Relaxed crystal structures

SrAg2SnO4 (I4/mmm), relaxed in r2SCAN:
{"group": "I4/mmm", "cell": {"a": 4.862, "c": 9.674}, "sites": [["Ag", "4d", 0, 0.5, 0.25], ["Sr", "2a", 0, 0, 0], ["Sn", "2b", 0, 0, 0.5], ["O", "4c", 0, 0.5, 0], ["O", "4e", 0, 0, 0.2985]]}

SrAg2SnO4 (C2/c), relaxed in r2SCAN:
{"group": "C2/c", "cell": {"a": 12.962, "b": 7.143, "c": 5.809, "beta": 104.66}, "sites": [["Sn", "4e", 0, 0.1148, 0.25], ["Sr", "4e", 0, 0.623, 0.25], ["Ag", "8f", 0.2477, 0.1359, 0.7207], ["O", "8f", 0.0833, 0.094, 0.613], ["O", "8f", 0.0903, 0.3288, 0.1725]]}

SrAg2SnO4 (C2/m), relaxed in r2SCAN:
{"group": "C2/m", "cell": {"a": 12.63, "b": 3.361, "c": 6.31, "beta": 97.98}, "sites": [["Sn", "2a", 0, 0, 0], ["Sr", "2d", 0, 0.5, 0.5], ["Ag", "4i", 0.2513, 0.5, 0.1945], ["O", "4i", 0.0851, 0.5, 0.1553], ["O", "4i", 0.0841, 0, 0.7496]]}

SrAg2SnO4 (P-1), relaxed in r2SCAN:
{"group": "P-1", "cell": {"a": 5.717, "b": 5.75, "c": 35.622, "alpha": 97.65, "beta": 84.75, "gamma": 89.74}, "sites": [["Sn", "1a", 0, 0, 0], ["Sn", "1e", 0.5, 0.5, 0], ["O", "2i", 0.2142, 0.2879, 1.0078], ["O", "2i", 0.286, 0.7743, 0.9915], ["O", "2i", -0.0171, -0.0199, 0.0575], ["O", "2i", 0.477, 0.6153, 0.0574], ["Sr", "2i", 0.9418, 0.5426, 0.0574], ["Sr", "2i", 0.4423, 0.0523, 0.0575], ["Sn", "2i", 0.9341, 0.0953, 0.115], ["Sn", "2i", 0.4341, 0.5952, 0.1149], ["O", "2i", 0.1569, 0.3706, 0.1072], ["O", "2i", 0.2104, 0.8838, 0.1234], ["O", "2i", 0.7099, 0.8214, 0.1225], ["O", "2i", 0.6586, 0.3077, 0.1063], ["O", "2i", 0.8815, 0.2089, 0.1725], ["O", "2i", 0.3949, 0.5743, 0.1722], ["Sr", "2i", 0.9249, 0.6467, 0.1717], ["Sr", "2i", 0.4283, 0.1371, 0.1725], ["Sn", "2i", 0.8747, 0.1919, 0.2302], ["Sn", "2i", 0.3631, 0.6894, 0.2297], ["O", "2i", 0.0702, 0.4888, 0.2354], ["O", "2i", 0.1492, 0.9582, 0.2197], ["O", "2i", 0.6547, 0.9, 0.2225], ["O", "2i", 0.5793, 0.418, 0.2384], ["O", "2i", 0.8131, 0.1795, 0.288], ["O", "2i", 0.3331, 0.8153, 0.2878], ["Sr", "2i", 0.808, 0.7388, 0.2828], ["Ag", "2i", 0.3851, 0.2024, 0.2809], ["Ag", "2i", 1.0071, 0.2291, 0.3348], ["Ag", "2i", 0.2804, 0.6208, 0.3326], ["O", "2i", 0.8113, 0.8367, 0.3548], ["O", "2i", 0.2727, 0.3595, 0.374], ["Ag", "2i", 0.5173, 0.0697, 0.3661], ["Ag", "2i", 0.6309, 0.5485, 0.3784], ["Ag", "2i", 0.0153, 0.8891, 0.401], ["Ag", "2i", 0.0032, 0.4013, 0.4185], ["O", "2i", 0.2111, 0.9345, 0.4488], ["O", "2i", 0.7305, 0.4441, 0.4629], ["Ag", "2i", 0.4741, 0.1876, 0.4544], ["Ag", "2i", 0.4694, 0.6915, 0.4575], ["Ag", "1b", 0, 0, 0.5], ["Ag", "1g", 0, 0.5, 0.5]]}

SrAg2SnO4 (Pc), relaxed in r2SCAN:
{"group": "Pc", "cell": {"a": 36.586, "b": 5.7, "c": 5.766, "beta": 91.43}, "sites": [["Sn", "2a", 0, 0.7575, 0], ["Sn", "2a", 0.1114, 0.7471, 0.0184], ["Sn", "2a", 0.2226, 0.7493, 0.0383], ["Sn", "2a", 0.3337, 0.751, 0.0527], ["Sn", "2a", 0.445, 0.7488, 0.0721], ["O", "2a", 1.0026, 1.0219, 0.23], ["O", "2a", 0.0042, 0.4834, 0.7681], ["O", "2a", 0.12, 0.9676, 0.2995], ["O", "2a", 0.1082, 0.5464, 0.7207], ["O", "2a", 0.2183, 0.9637, 0.324], ["O", "2a", 0.233, 0.5277, 0.7638], ["O", "2a", 0.3442, 0.9724, 0.3304], ["O", "2a", 0.3293, 0.5359, 0.7659], ["O", "2a", 0.4403, 0.9582, 0.364], ["O", "2a", 0.4553, 0.534, 0.7932], ["O", "2a", 0.057, 0.7845, 0.0154], ["O", "2a", 0.1686, 0.6893, 0.0152], ["O", "2a", 0.2797, 0.8144, 0.0592], ["O", "2a", 0.3909, 0.6858, 0.0491], ["O", "2a", 0.5017, 0.8114, 0.1102], ["Sr", "2a", 0.0513, 0.7513, 0.5074], ["Sr", "2a", 0.1647, 0.7561, 0.5523], ["Sr", "2a", 0.2761, 0.7455, 0.5204], ["Sr", "2a", 0.387, 0.7538, 0.588], ["Sr", "2a", 0.4969, 0.7535, 0.5448], ["Ag", "2a", 0.5551, 0.7862, 0.0113], ["O", "2a", 0.6077, 0.774, -0.0983], ["Ag", "2a", 0.6164, 0.4965, 0.1526], ["Ag", "2a", 0.648, 0.0173, 0.0156], ["O", "2a", 0.6909, 0.2349, 0.1408], ["Ag", "2a", 0.6927, 0.4967, 0.3944], ["Ag", "2a", 0.7342, -0.0016, 0.1727], ["O", "2a", 0.7772, 0.7625, 0.2075], ["Ag", "2a", 0.7774, 0.4997, 0.4572], ["Ag", "2a", 0.8211, -0.0037, 0.2221], ["O", "2a", 0.8632, 0.236, 0.2394], ["Ag", "2a", 0.8612, 0.4924, 0.4967], ["Ag", "2a", 0.9128, 0.0474, 0.1451], ["O", "2a", 0.9426, 0.7618, -0.0037], ["Ag", "2a", 0.9326, 0.5639, 0.3079]]}

SrAg2SnO4 (P-1), relaxed in r2SCAN:
{"group": "P-1", "cell": {"a": 5.777, "b": 5.741, "c": 34.814, "alpha": 94.79, "beta": 89.11, "gamma": 90.01}, "sites": [["Sn", "1a", 0, 0, 0], ["Sn", "1e", 0.5, 0.5, 0], ["O", "2i", 0.2187, 0.2853, 0.0083], ["O", "2i", 0.2813, 0.7769, 0.9917], ["O", "2i", 0.0086, 0.9609, 0.0581], ["O", "2i", 0.5098, 0.5978, 0.058], ["Sr", "2i", 0.967, 0.5237, 0.058], ["Sr", "2i", 0.4675, 0.0352, 0.058], ["Sn", "2i", -0.0104, 0.059, 0.1161], ["Sn", "2i", 0.4888, 0.5587, 0.1161], ["O", "2i", 0.2095, 0.3355, 0.1075], ["O", "2i", 0.2692, 0.8442, 0.1242], ["O", "2i", 0.7682, 0.7827, 0.1243], ["O", "2i", 0.7095, 0.2738, 0.108], ["O", "2i", 0.9719, 0.1578, 0.1742], ["O", "2i", 0.4667, 0.5183, 0.1742], ["Sr", "2i", 0.0096, 0.593, 0.1737], ["Sr", "2i", 0.5119, 0.082, 0.1738], ["Sn", "2i", -0.0189, 0.1165, 0.2324], ["Sn", "2i", 0.4773, 0.6206, 0.2323], ["O", "2i", 0.1956, 0.4053, 0.241], ["O", "2i", 0.2522, 0.8875, 0.2226], ["O", "2i", 0.7571, 0.835, 0.222], ["O", "2i", 0.7053, 0.3518, 0.2396], ["O", "2i", 0.9389, 0.0734, 0.2903], ["O", "2i", 0.4979, 0.7329, 0.2903], ["Sr", "2i", 0.9446, 0.6387, 0.2887], ["Ag", "2i", 0.4805, 0.1367, 0.2789], ["Ag", "2i", 0.1527, 0.1438, 0.336], ["Ag", "2i", 0.4478, 0.5419, 0.3376], ["O", "2i", -0.0411, 0.746, 0.3634], ["O", "2i", 0.3906, 0.2805, 0.3771], ["Ag", "2i", 0.6752, 1.0233, 0.3484], ["Ag", "2i", 0.1204, 0.2683, 0.4184], ["Ag", "2i", 0.6063, 0.2373, 0.4246], ["Ag", "2i", 0.2104, 0.7606, 0.4087], ["Ag", "2i", 0.7216, 0.7273, 0.4093], ["O", "2i", -0.1189, 0.2313, 0.4626], ["O", "2i", 0.4647, 0.7338, 0.4535], ["Ag", "1b", 0, 0, 0.5], ["Ag", "1g", 0, 0.5, 0.5], ["Ag", "1f", 0.5, 0, 0.5], ["Ag", "1h", 0.5, 0.5, 0.5]]}

SrAg2SnO4 (P-1), relaxed in r2SCAN:
{"group": "P-1", "cell": {"a": 5.798, "b": 7.167, "c": 6.648, "alpha": 74.08, "beta": 80.24, "gamma": 90.17}, "sites": [["Sn", "2i", 0.2512, 0.1153, -0.0022], ["Sr", "2i", 0.2472, 0.6212, 0.0078], ["O", "2i", 0.5338, 0.0512, 0.1676], ["O", "2i", 0.0339, 0.8646, 0.1668], ["O", "2i", 0.086, 0.2814, 0.1781], ["O", "2i", 0.5891, 0.6232, 0.1794], ["Ag", "1f", 0.5, 0, 0.5], ["Ag", "1h", 0.5, 0.5, 0.5], ["Ag", "2i", 0.0307, 0.2037, 0.503]]}

SrAg2SnO4 (P2/c), relaxed in r2SCAN:
{"group": "P2/c", "cell": {"a": 6.595, "b": 7.202, "c": 5.785, "beta": 106.91}, "sites": [["Sn", "2e", 0, 0.1139, 0.25], ["Sr", "2e", 0, 0.6221, 0.25], ["Ag", "2f", 0.5, 0.9042, 0.25], ["Ag", "2f", 0.5, 0.3136, 0.25], ["O", "4g", 0.1667, 0.0939, 0.6231], ["O", "4g", 0.1785, 0.3274, 0.1827]]}

SrAg2SnO4 (Pbcm), relaxed in r2SCAN:
{"group": "Pbcm", "cell": {"a": 7.196, "b": 5.797, "c": 12.658}, "sites": [["Sn", "4c", 0.114, 0.25, 0], ["Sr", "4c", 0.6229, 0.25, 0], ["Ag", "4d", 0.0897, 0.5664, 0.25], ["Ag", "4d", 0.3183, 0.1222, 0.25], ["O", "8e", 0.0934, 0.5671, 0.0834], ["O", "8e", 0.3277, 0.1224, 0.0887]]}
